Relaxed structures from a DFT study of these cases:
- an O vacancy with 2 N in place of 2 O beside it near the interface of amorphous Al2O3 on amorphous InGa3Zn2O8
- an O vacancy near the interface of amorphous Al2O3 on amorphous InGa3Zn2O8

They can include metastable forms and reference structures, such as a clean host or a free molecule. Learned potentials proposed many of the starting structures, and made any amorphous part.

A periodic cell (Al52Ga30In10N2O155Zn20, charge +3, net moment 1 μB), relaxed in r2SCAN:
269
Lattice="11 0 0 0 11 0 0 0 25.3497" pbc="T T T"
O 7.877 9.476 0.25
O 0.32 9.996 0.27
Ga 8.324 4.009 0.353
In 2.512 3.962 0.519
Zn 7.612 0.425 0.671
Zn 3.7 0.713 0.731
O 5.57 7.269 0.718
Ga 9.607 9.163 0.94
Ga 5.526 5.285 0.994
Ga 3.483 7.426 0.979
O 5.9 3.253 1.233
O 3.683 5.542 1.184
O 9.008 5.523 1.203
O 1.553 7.806 1.194
In 0.038 6.272 1.303
O 3.079 2.33 1.69
O 8.965 2.87 1.668
Zn 10.895 2.936 1.725
O 3.349 10.111 1.708
O 0.424 1.078 1.791
Zn 1.49 9.756 1.892
O 6.287 0.397 2.126
O 9.025 10.631 2.118
O 0.866 4.485 2.285
O 9.871 7.857 2.328
Ga 6.035 2.119 2.635
O 6.021 5.538 2.81
Zn 8.338 6.415 2.844
O 3.949 7.844 2.789
Ga 10.333 0.415 3.147
O 7.276 8.014 3.061
Ga 5.642 7.313 3.341
Ga 2.839 2.011 3.45
Zn 8.663 3.655 3.38
Ga 3.881 9.85 3.44
In 7.294 10.037 3.378
O 0.407 9.865 3.58
O 0.942 6.723 3.797
O 4.649 2.56 3.877
Zn 4.793 4.599 3.924
Ga 10.738 8.114 3.938
O 7.245 2.422 4.006
O 2.902 0.341 4.114
Ga 1.284 4.822 4.057
O 9.974 1.855 4.272
Zn 2.788 7.143 4.277
O 8.688 5.234 4.392
O 5.456 9.762 4.372
O 1.75 2.95 4.546
O 3.107 5.226 4.7
O 8.601 10.653 4.909
O 2.978 8.895 5.032
Zn 1.651 10.339 5.103
Ga 8.298 1.479 5.246
O 5.206 7.191 5.163
Ga 5.482 2.438 5.574
O 10.015 7.958 5.588
O 5.859 4.255 5.653
Zn 10.687 2.908 5.793
O 0.493 4.691 5.776
Ga 4.678 8.818 5.943
O 6.648 1.169 6.221
In 7.747 4.943 6.306
Zn 4.746 5.862 6.421
O 8.769 2.835 6.514
In 2.436 3.833 6.48
Zn 10.614 6.249 6.519
In 8.936 9.428 6.589
O 0.526 10.284 6.61
O 4.018 2.393 6.731
O 4.494 10.384 6.973
O 6.921 9.041 7.139
O 0.944 2.434 7.336
O 1.183 7.001 7.404
Ga 6.272 10.747 7.391
Zn 1.497 0.573 7.61
O 9.108 5.783 7.588
Ga 0.753 8.723 7.629
O 6.226 5.968 7.699
O 3.585 5.049 7.779
O 4.136 7.934 7.753
O 8.651 0.108 7.966
Ga 4.361 1.807 8.431
In 7.925 2.083 8.413
O 10.004 8.792 8.357
Zn 2.72 6.687 8.51
Ga 3.763 9.679 8.601
O 3.032 0.627 8.82
O 6.013 1.039 8.758
In 6.083 7.738 8.808
O 1.95 9.337 8.848
O 7.024 3.872 8.887
Ga 5.352 4.732 8.924
Ga 0.279 2.652 9.05
Zn 8.672 4.963 9.279
O 0.122 0.785 9.512
O 9.581 3.128 9.468
O 5.344 9.555 9.616
Ga 9.504 10.776 9.62
O 4.392 3.196 9.652
Ga 9.445 7.746 9.75
O 1.424 3.87 9.812
O 7.7 7.302 10.038
O 4.979 6.129 10.139
Zn 1.704 10.901 10.215
Zn 6.251 0.049 10.527
O 8.168 0.84 10.472
O 9.938 6.131 10.495
Ga 2.911 3.202 10.713
O 2.112 6.708 10.693
O 9.826 9.323 10.817
In 0.608 5.24 11.326
O 2.7 9.71 11.274
O 2.39 1.58 11.401
In 9.211 2.454 11.505
Ga 3.842 6.129 11.53
Zn 7.895 6.26 11.712
O 8.043 4.192 11.765
Ga 2.034 8.197 11.886
O 3.125 4.497 12.05
O 5.311 0.29 12.175
O 0.058 3.372 12.223
Zn 3.493 10.998 12.435
O 10.306 0.96 12.552
Ga 9.84 9.021 12.623
Ga 1.058 1.553 12.715
O 3.529 7.447 12.809
O 6.276 5.978 12.872
O 8.356 7.885 12.936
O 0.505 8.157 12.969
Al 7.029 3.631 13.07
O 5.442 2.887 13.183
O 7.85 1.987 13.411
O 1.852 0.041 13.52
O 0.214 5.553 13.462
Ga 6.129 1.093 13.584
Zn 3.72 3.541 13.664
N 6.702 5.252 13.947
O 1.814 2.743 13.976
Al 0.354 3.859 14.013
O 9.673 10.066 14.085
Ga 9.34 1.015 14.215
Ga 7.192 8.598 14.158
O 6.873 10.401 14.284
Al 0.46 7.019 14.397
Al 3.677 7.503 14.59
O 10.198 2.637 14.86
O 4.106 5.767 15.019
O 5.736 7.668 14.974
O 3.232 9.254 15.094
O 2.018 6.883 15.154
Al 1.939 10.543 15.163
O 5.841 1.4 15.471
Al 5.793 5.771 15.492
O 10.284 7.634 15.576
O 3.537 3.442 15.692
Al 9.809 9.482 15.751
Al 1.946 2.653 15.874
N 0.914 4.25 15.887
Al 2.549 5.276 15.852
O 8.789 0.265 15.988
O 8.07 8.536 15.976
Al 6.767 10.955 16.024
O 2.383 0.979 16.113
O 0.535 9.988 16.127
O 9.032 5.142 16.245
Al 4.999 2.69 16.349
Al 10.109 3.696 16.347
O 6.006 4.148 16.395
Al 8.915 6.916 16.486
O 5.599 9.789 16.553
Al 3.965 9.366 16.692
Al 6.244 8.152 16.804
O 8.416 2.827 16.883
O 6.935 6.413 16.885
Al 7.594 4.363 17.105
O 4.322 7.702 17.158
Al 8.48 1.224 17.484
O 2.759 5.422 17.61
O 2.921 10.201 17.717
O 7.083 0.254 17.829
O 4.478 1.931 17.852
O 1.763 2.626 17.886
Al 1.135 9.725 17.853
Al 2.796 1.005 18.045
O 1.554 8 18.133
O 10.483 3.522 18.184
Al 3.051 7.058 18.204
Al 1.413 4.431 18.298
O 9.151 6.927 18.337
O 10.406 9.243 18.398
O 6.845 8.406 18.46
O 0.263 5.766 18.604
O 1.076 0.349 18.691
O 9.637 0.964 18.717
Al 0.171 1.938 18.736
O 7.87 4.859 18.777
Al 7.35 6.71 18.795
Al 10.941 7.516 18.88
Al 9.672 5.015 18.978
Al 6.55 10.129 19.225
Al 4.983 1.804 19.537
Al 9.598 10.345 19.525
O 4.93 9.462 19.749
O 3.62 6.892 19.843
O 3.428 0.914 19.882
O 6.095 6.354 19.995
O 2.03 4.364 20.092
O 6.15 0.702 20.238
O 8.058 9.966 20.193
O 5.966 3.118 20.253
O 0.63 2.032 20.418
O 2.052 9.714 20.538
Al 1.112 0.259 20.598
O 0.151 7.538 20.647
Al 5.134 7.871 20.628
O 9.815 4.902 20.705
Al 6.026 4.788 20.808
Al 3.745 10.259 20.805
Al 3 5.642 20.89
O 10.506 10.555 20.955
Al 1.48 3.195 21.334
Al 6.78 1.794 21.569
O 4.363 4.741 21.553
Al 0.092 5.948 21.605
Al 1.705 8.248 21.568
O 6.453 8.41 21.687
O 3.712 8.451 21.843
O 1.852 6.432 21.948
Al 7.671 9.602 21.901
O 8.404 2.53 21.992
O 7.233 5.031 22.124
Al 8.916 4.404 22.188
O 4.076 0.048 22.448
O 1.223 0.418 22.367
O 2.798 2.575 22.358
O 0.52 4.17 22.411
O 7.039 0.173 22.635
Al 10.702 10.32 22.724
Al 4.235 3.492 22.801
O 9.8 6.1 22.843
O 9.163 9.183 22.806
O 5.74 2.568 22.854
Al 2.666 0.927 23.112
O 0.85 8.89 23.057
O 5.039 6.503 23.396
Al 6.627 5.935 23.538
Al 4.3 8.051 23.463
Al 5.499 10.9 23.534
Al 8.88 1.924 23.612
Al 9.301 7.59 23.623
O 10.127 0.694 23.94
O 9.374 3.74 23.979
Al 0.152 4.103 24.115
O 7.652 7.224 24.15
O 5.476 9.246 24.155
O 4.162 3.579 24.535
O 2.965 8.116 24.61
O 2.25 0.663 24.759
Al 5.813 2.67 24.8
Al 1.147 8.462 24.803
O 5.223 0.954 24.904
O 7.629 2.027 24.859
O 6.72 4.704 24.869
O 1.01 5.309 25.014
O 10.357 7.79 25.027
O 0.632 2.721 25.113
Al 6.64 8.322 25.138
Al 0.55 0.858 25.291

A periodic cell (Al52Ga30In10N2O155Zn20, charge +3, net moment 1 μB), relaxed in r2SCAN:
269
Lattice="11 0 0 0 11 0 0 0 25.3497" pbc="T T T"
O 7.872 9.482 0.245
O 0.314 9.997 0.269
Ga 8.321 4.015 0.352
In 2.507 3.959 0.527
Zn 7.608 0.429 0.683
Zn 3.696 0.711 0.734
O 5.559 7.269 0.704
Ga 9.6 9.166 0.94
Ga 5.519 5.285 1
Ga 3.48 7.427 0.977
O 5.893 3.255 1.235
O 3.676 5.542 1.183
O 9.01 5.526 1.202
O 1.551 7.81 1.194
In 0.042 6.272 1.317
O 3.076 2.325 1.697
O 8.96 2.872 1.663
Zn 10.89 2.932 1.727
O 3.344 10.105 1.706
O 0.415 1.074 1.79
Zn 1.482 9.76 1.894
O 6.28 0.401 2.138
O 9.015 10.632 2.122
O 0.868 4.473 2.288
O 9.864 7.862 2.326
Ga 6.03 2.125 2.641
O 6.013 5.544 2.814
Zn 8.33 6.427 2.832
O 3.943 7.839 2.79
O 7.262 8.023 3.047
Ga 10.324 0.416 3.152
Zn 8.664 3.665 3.372
Ga 5.635 7.319 3.356
Ga 3.872 9.845 3.438
In 7.285 10.04 3.395
Ga 2.84 2.01 3.459
O 0.399 9.865 3.58
O 0.92 6.71 3.779
O 4.647 2.565 3.885
Zn 4.789 4.61 3.94
Ga 10.727 8.112 3.941
O 7.247 2.437 4.002
O 2.896 0.336 4.115
Ga 1.277 4.808 4.065
O 9.976 1.863 4.274
Zn 2.763 7.134 4.262
O 8.685 5.248 4.377
O 5.442 9.743 4.378
O 1.751 2.944 4.56
O 3.095 5.228 4.702
O 8.605 10.662 4.913
O 2.951 8.884 5.021
Zn 1.637 10.344 5.105
Ga 8.296 1.491 5.24
O 5.205 7.185 5.176
Ga 5.478 2.449 5.583
O 10.016 7.962 5.592
O 5.854 4.264 5.661
Zn 10.684 2.9 5.812
O 0.488 4.684 5.785
Ga 4.629 8.798 5.946
O 6.643 1.164 6.204
In 7.747 4.966 6.284
O 8.756 2.848 6.511
In 2.433 3.837 6.498
Zn 4.725 5.879 6.453
Zn 10.639 6.261 6.532
In 8.979 9.462 6.61
O 0.526 10.267 6.621
O 4.019 2.394 6.743
O 4.473 10.371 6.965
O 6.965 9.069 7.175
O 0.946 2.42 7.349
O 1.238 6.982 7.391
Ga 6.246 10.745 7.361
Zn 1.5 0.553 7.63
O 9.112 5.79 7.573
Ga 0.778 8.693 7.634
O 6.238 5.964 7.704
O 3.587 5.042 7.8
O 4.13 7.92 7.756
O 8.74 0.142 7.982
Ga 4.367 1.813 8.446
In 7.935 2.085 8.414
O 10.028 8.75 8.354
Zn 2.708 6.646 8.638
Ga 3.761 9.667 8.606
O 6.024 1.032 8.74
O 3.044 0.631 8.833
In 6.083 7.746 8.801
O 1.948 9.362 8.846
O 7.037 3.871 8.936
Ga 5.362 4.739 8.932
Ga 0.306 2.649 9.072
Zn 8.688 4.956 9.248
O 9.602 3.133 9.47
O 0.147 0.798 9.574
O 5.337 9.555 9.617
O 4.423 3.197 9.668
Ga 9.424 7.745 9.744
Ga 9.521 10.803 9.657
O 1.451 3.874 9.82
O 4.946 6.147 10.124
O 7.676 7.333 10.065
Zn 1.733 10.901 10.237
Zn 6.255 0.043 10.512
O 8.166 0.862 10.484
O 9.884 6.119 10.511
O 2.009 6.706 10.617
Ga 2.944 3.244 10.731
O 9.799 9.323 10.819
In 0.61 5.267 11.308
O 2.702 9.686 11.287
O 2.435 1.609 11.423
In 9.23 2.47 11.503
Zn 7.944 6.237 11.705
O 8.061 4.203 11.822
Ga 4.235 6.05 11.778
Ga 2.069 8.117 11.807
O 3.219 4.519 12.081
O 5.323 0.24 12.174
O 0.08 3.38 12.208
Zn 3.5 10.969 12.437
O 10.312 0.97 12.557
Ga 9.859 8.987 12.615
Ga 1.069 1.554 12.699
O 6.085 5.89 12.706
O 3.548 7.432 12.81
O 0.527 8.145 12.942
O 8.363 7.832 12.952
Al 7.007 3.583 13.057
O 5.427 2.833 13.162
O 7.844 1.972 13.412
O 1.859 0.05 13.519
O 0.192 5.552 13.457
Ga 6.131 1.054 13.578
Zn 3.689 3.443 13.653
N 6.52 5.228 13.835
O 1.801 2.737 13.984
Al 0.348 3.862 14.002
O 9.658 10.046 14.068
Ga 9.344 1.012 14.207
Ga 7.223 8.603 14.162
O 6.887 10.395 14.29
Al 0.45 7.024 14.372
Al 3.636 7.522 14.594
O 10.186 2.649 14.847
O 5.759 7.663 14.949
O 4.083 5.801 15.038
O 3.23 9.264 15.099
O 1.994 6.894 15.153
Al 1.938 10.554 15.16
O 5.84 1.391 15.466
Al 5.772 5.79 15.472
O 10.285 7.641 15.564
O 3.538 3.445 15.681
Al 9.815 9.487 15.742
Al 2.531 5.288 15.847
Al 1.944 2.661 15.882
N 0.91 4.253 15.883
O 8.804 0.268 15.981
O 8.076 8.541 15.982
Al 6.771 10.955 16.026
O 2.386 0.985 16.116
O 0.535 9.997 16.124
O 9.024 5.148 16.213
Al 5.003 2.692 16.333
Al 10.105 3.702 16.336
O 6.021 4.15 16.33
Al 8.925 6.922 16.481
O 5.602 9.787 16.544
Al 3.967 9.374 16.697
Al 6.247 8.152 16.795
O 8.411 2.832 16.875
O 6.929 6.409 16.863
Al 7.591 4.374 17.082
O 4.323 7.707 17.15
Al 8.486 1.229 17.477
O 2.754 5.427 17.605
O 2.923 10.207 17.72
O 7.093 0.249 17.822
O 4.486 1.947 17.845
O 1.764 2.634 17.885
Al 1.136 9.731 17.853
Al 2.799 1.013 18.046
O 1.556 8.004 18.131
O 10.479 3.525 18.175
Al 3.053 7.062 18.201
Al 1.412 4.437 18.301
O 9.149 6.929 18.327
O 10.409 9.246 18.397
O 6.841 8.402 18.453
O 0.258 5.769 18.601
O 1.077 0.356 18.689
O 9.638 0.968 18.713
Al 0.17 1.944 18.734
O 7.869 4.863 18.756
Al 7.348 6.708 18.79
Al 10.942 7.52 18.878
Al 9.669 5.014 18.977
Al 6.551 10.129 19.222
Al 4.99 1.811 19.531
Al 9.597 10.348 19.522
O 4.929 9.464 19.745
O 3.622 6.892 19.84
O 3.436 0.92 19.874
O 6.096 6.352 19.993
O 2.024 4.37 20.093
O 6.157 0.706 20.228
O 8.058 9.963 20.188
O 5.97 3.124 20.252
O 0.627 2.038 20.416
O 2.05 9.721 20.535
Al 1.105 0.263 20.598
O 0.149 7.541 20.644
Al 5.133 7.872 20.628
O 9.808 4.905 20.703
Al 6.021 4.791 20.816
Al 3.744 10.264 20.801
Al 2.997 5.646 20.891
O 10.502 10.559 20.954
Al 1.475 3.2 21.336
Al 6.779 1.796 21.568
O 4.355 4.738 21.55
Al 0.088 5.953 21.605
Al 1.703 8.254 21.568
O 6.454 8.412 21.681
O 3.709 8.456 21.839
O 1.849 6.437 21.946
Al 7.67 9.604 21.899
O 8.402 2.532 21.993
O 7.23 5.033 22.128
Al 8.913 4.408 22.19
O 4.073 0.053 22.444
O 1.218 0.422 22.366
O 2.792 2.576 22.358
O 0.514 4.176 22.413
O 7.034 0.174 22.63
Al 10.697 10.323 22.725
Al 4.23 3.492 22.803
O 9.794 6.105 22.84
O 9.16 9.185 22.804
O 5.736 2.568 22.853
Al 2.662 0.928 23.113
O 0.846 8.894 23.056
O 5.035 6.505 23.376
Al 6.622 5.938 23.541
Al 4.295 8.052 23.461
Al 5.495 10.903 23.532
Al 8.876 1.927 23.615
Al 9.296 7.593 23.626
O 10.123 0.696 23.939
O 9.371 3.743 23.98
Al 0.149 4.105 24.119
O 5.471 9.248 24.15
O 7.647 7.228 24.15
O 4.157 3.577 24.537
O 2.958 8.114 24.605
O 2.246 0.662 24.76
Al 5.808 2.669 24.803
Al 1.141 8.461 24.803
O 5.218 0.953 24.904
O 7.623 2.027 24.86
O 6.714 4.708 24.872
O 1.005 5.309 25.021
O 10.353 7.791 25.027
O 0.63 2.72 25.113
Al 6.635 8.328 25.138
Al 0.545 0.857 25.291

A periodic cell (Al52Ga30In10N2O155Zn20, charge +2, net moment 2 μB), relaxed in r2SCAN:
269
Lattice="11 0 0 0 11 0 0 0 25.3497" pbc="T T T"
O 7.886 9.392 0.235
Ga 8.372 3.905 0.252
O 0.303 9.916 0.294
In 2.528 3.913 0.462
Zn 7.598 0.351 0.737
Zn 3.64 0.683 0.718
O 5.607 7.19 0.7
Ga 9.606 9.102 0.936
Ga 5.554 5.232 0.972
Ga 3.465 7.35 1.008
O 5.826 3.204 1.224
O 3.7 5.475 1.184
O 8.973 5.46 1.166
O 1.542 7.739 1.206
In 0.008 6.203 1.278
O 8.988 2.814 1.628
O 3.027 2.301 1.689
Zn 10.929 2.872 1.72
O 3.325 10.091 1.73
O 0.393 0.997 1.79
Zn 1.47 9.713 1.91
O 9.002 10.568 2.142
O 6.277 0.359 2.182
O 0.815 4.458 2.323
O 9.875 7.806 2.33
Ga 6.042 2.099 2.637
O 6.03 5.51 2.804
Zn 8.317 6.41 2.763
O 3.959 7.821 2.787
O 7.267 8.004 3.077
Ga 10.307 0.383 3.168
Zn 8.683 3.683 3.28
Ga 5.643 7.281 3.339
Ga 3.888 9.859 3.449
Ga 2.833 2.017 3.462
In 7.295 10.014 3.453
O 0.396 9.837 3.604
O 0.963 6.721 3.84
O 4.653 2.553 3.88
Zn 4.779 4.583 3.898
O 7.28 2.457 3.962
Ga 10.73 8.079 3.953
O 2.91 0.349 4.126
Ga 1.279 4.821 4.069
O 10.012 1.854 4.29
O 8.735 5.248 4.308
Zn 2.802 7.14 4.302
O 5.444 9.779 4.419
O 1.759 2.949 4.584
O 3.118 5.219 4.691
O 8.641 10.684 4.931
O 2.969 8.905 5.039
Zn 1.642 10.36 5.103
Ga 8.316 1.528 5.219
O 5.201 7.221 5.165
Ga 5.479 2.462 5.581
O 5.897 4.27 5.629
O 10.058 7.998 5.628
Zn 10.699 2.936 5.826
O 0.521 4.719 5.805
Ga 4.635 8.839 5.972
O 6.661 1.182 6.161
In 7.819 4.985 6.194
Zn 4.818 5.865 6.403
O 8.76 2.88 6.504
In 2.442 3.874 6.507
Zn 10.737 6.325 6.589
In 9.095 9.549 6.656
O 0.626 10.323 6.68
O 4.031 2.431 6.752
O 4.531 10.42 7.014
O 7.077 9.141 7.236
O 0.923 2.518 7.426
Ga 6.311 10.799 7.364
O 9.191 5.729 7.515
O 1.345 7.034 7.453
Zn 1.497 0.671 7.698
O 6.324 5.994 7.666
Ga 0.919 8.757 7.693
O 3.65 5.08 7.754
O 4.233 8.008 7.771
O 8.818 0.238 8.02
In 7.968 2.184 8.444
O 10.166 8.837 8.365
Ga 4.399 1.87 8.459
O 6.059 1.096 8.722
Zn 2.879 6.728 8.662
Ga 3.856 9.735 8.679
In 6.195 7.786 8.792
O 3.082 0.692 8.874
Ga 5.339 4.791 8.89
O 6.978 3.906 9.027
O 2.05 9.387 8.962
Ga 0.24 2.772 9.154
Zn 8.491 5.172 9.195
O 0.19 0.897 9.618
O 9.542 3.279 9.559
O 4.403 3.254 9.681
O 5.438 9.597 9.712
Ga 9.54 10.966 9.738
Ga 9.586 7.889 9.769
O 1.482 3.94 9.854
O 7.895 7.165 9.888
O 4.859 6.26 9.966
Zn 1.801 0.007 10.292
O 8.14 1 10.479
Zn 6.241 0.19 10.572
O 10.211 6.351 10.558
O 2.255 6.863 10.728
Ga 2.966 3.272 10.781
O 9.768 9.466 10.875
In 0.825 5.325 11.327
O 2.864 9.857 11.357
O 2.336 1.717 11.516
In 9.016 2.619 11.631
Ga 4.154 6.341 11.654
Zn 8.583 6.378 11.714
O 8.041 4.543 11.919
Ga 2.14 8.33 11.904
O 5.182 0.986 12.003
O 3.163 4.676 12.035
O 10.917 3.4 12.203
Zn 3.541 0.208 12.53
O 5.967 6.537 12.511
O 10.233 0.93 12.621
Ga 9.838 9.2 12.718
Ga 0.952 1.569 12.774
O 8.454 7.898 12.893
Al 6.757 4.989 13.005
O 3.512 7.552 12.952
O 0.553 8.282 12.951
Ga 6.05 1.929 13.274
O 7.848 1.861 13.271
O 5.584 3.712 13.28
O 0.257 5.562 13.385
Ga 6.666 8.143 13.471
O 1.86 0.108 13.563
O 6.492 9.94 13.71
Zn 3.734 4.057 13.751
Al 0.087 3.873 13.954
O 1.543 2.82 14.102
Ga 9.165 0.969 14.251
Al 0.581 7.03 14.253
O 9.649 10.076 14.316
N 7.388 5.719 14.602
Al 3.706 7.547 14.757
O 9.966 2.675 14.911
O 5.524 1.418 15.041
O 4.138 5.724 15.005
O 5.718 7.634 15.077
O 3.306 9.318 15.119
O 2.036 6.856 15.179
Al 1.945 10.496 15.179
Al 6.443 10.838 15.206
O 10.263 7.369 15.322
O 3.41 3.469 15.633
Al 5.796 5.832 15.694
Al 8.67 6.621 15.676
O 8.046 0.401 15.821
N 0.794 4.27 15.829
Al 9.898 9.091 15.804
Al 1.846 2.628 15.921
Al 2.541 5.259 15.873
O 2.252 0.959 16.122
O 8.23 8.351 16.061
O 0.576 9.758 16.092
Al 4.91 2.674 16.207
O 5.89 4.139 16.45
Al 9.825 3.559 16.468
O 5.72 9.855 16.472
O 8.976 5.123 16.592
Al 4.066 9.373 16.739
Al 6.579 8.286 16.752
O 8.174 2.817 17.016
O 4.136 7.654 17.039
O 6.784 6.42 17.145
Al 7.414 4.393 17.319
Al 8.033 1.142 17.459
O 2.652 5.351 17.619
O 4.413 1.905 17.676
O 2.903 10.176 17.667
O 1.671 2.61 17.846
Al 1.135 9.623 17.833
Al 2.766 0.986 18.007
O 10.373 3.425 18.197
Al 2.977 7.018 18.203
O 1.487 7.932 18.205
O 6.635 0.577 18.346
O 10.333 9.116 18.287
O 9.503 0.794 18.414
Al 1.366 4.363 18.448
O 6.94 8.558 18.472
O 1.011 0.26 18.649
O 0.183 5.676 18.557
Al 0.028 1.82 18.674
Al 7.354 6.848 18.914
O 7.678 4.775 19.023
O 9.105 6.833 19.045
Al 10.86 7.421 18.974
Al 9.558 5.04 19.091
Al 5.253 1.534 19.246
Al 9.578 10.273 19.412
Al 6.48 10.048 19.457
O 4.808 9.351 19.648
O 3.506 0.92 19.714
O 3.572 6.802 19.82
O 6.09 2.91 20.135
O 2.005 4.29 20.145
O 6.07 6.416 20.059
O 0.587 1.944 20.34
O 8.081 10.121 20.257
Al 1.108 0.171 20.554
O 5.83 0.46 20.648
Al 6.225 4.691 20.564
Al 5.032 7.832 20.647
O 2.18 9.734 20.601
O 0.321 7.435 20.689
Al 3.873 10.429 20.727
O 9.927 4.669 20.754
O 10.538 10.405 20.847
Al 3.073 5.533 20.913
Al 1.446 3.059 21.335
O 4.488 4.593 21.409
Al 6.69 1.808 21.514
O 6.401 8.602 21.54
Al 0.19 5.82 21.645
Al 1.833 8.165 21.576
O 3.719 8.263 21.886
Al 7.736 9.593 21.923
O 8.365 2.362 21.99
O 7.29 4.899 22.038
O 1.947 6.293 22.02
Al 8.955 4.213 22.2
O 1.151 0.417 22.331
O 2.821 2.455 22.297
O 0.585 4.043 22.467
O 4.034 10.937 22.511
Al 4.254 3.405 22.709
Al 10.736 10.209 22.657
O 9.873 6.04 22.81
O 9.214 9.071 22.752
O 7.22 0.127 22.863
O 5.741 2.472 22.864
Al 2.621 0.836 23.104
O 0.92 8.841 23.058
O 5.094 6.41 23.358
Al 8.564 1.392 23.494
Al 6.666 5.789 23.46
Al 4.311 7.931 23.496
Al 9.34 7.488 23.587
Al 5.494 10.826 23.555
O 10.059 0.504 23.909
O 9.349 3.753 23.965
Al 0.109 3.991 24.129
O 7.665 7.132 24.058
O 5.503 9.153 24.13
O 4.137 3.516 24.46
O 2.984 8.031 24.645
O 2.191 0.57 24.749
Al 5.787 2.615 24.797
O 6.712 4.596 24.832
Al 1.155 8.4 24.807
O 5.193 0.887 24.919
O 7.605 1.938 24.888
O 0.991 5.199 25.031
O 10.365 7.718 25.014
O 0.591 2.615 25.119
Al 6.675 8.218 25.092
Al 0.483 0.771 25.273
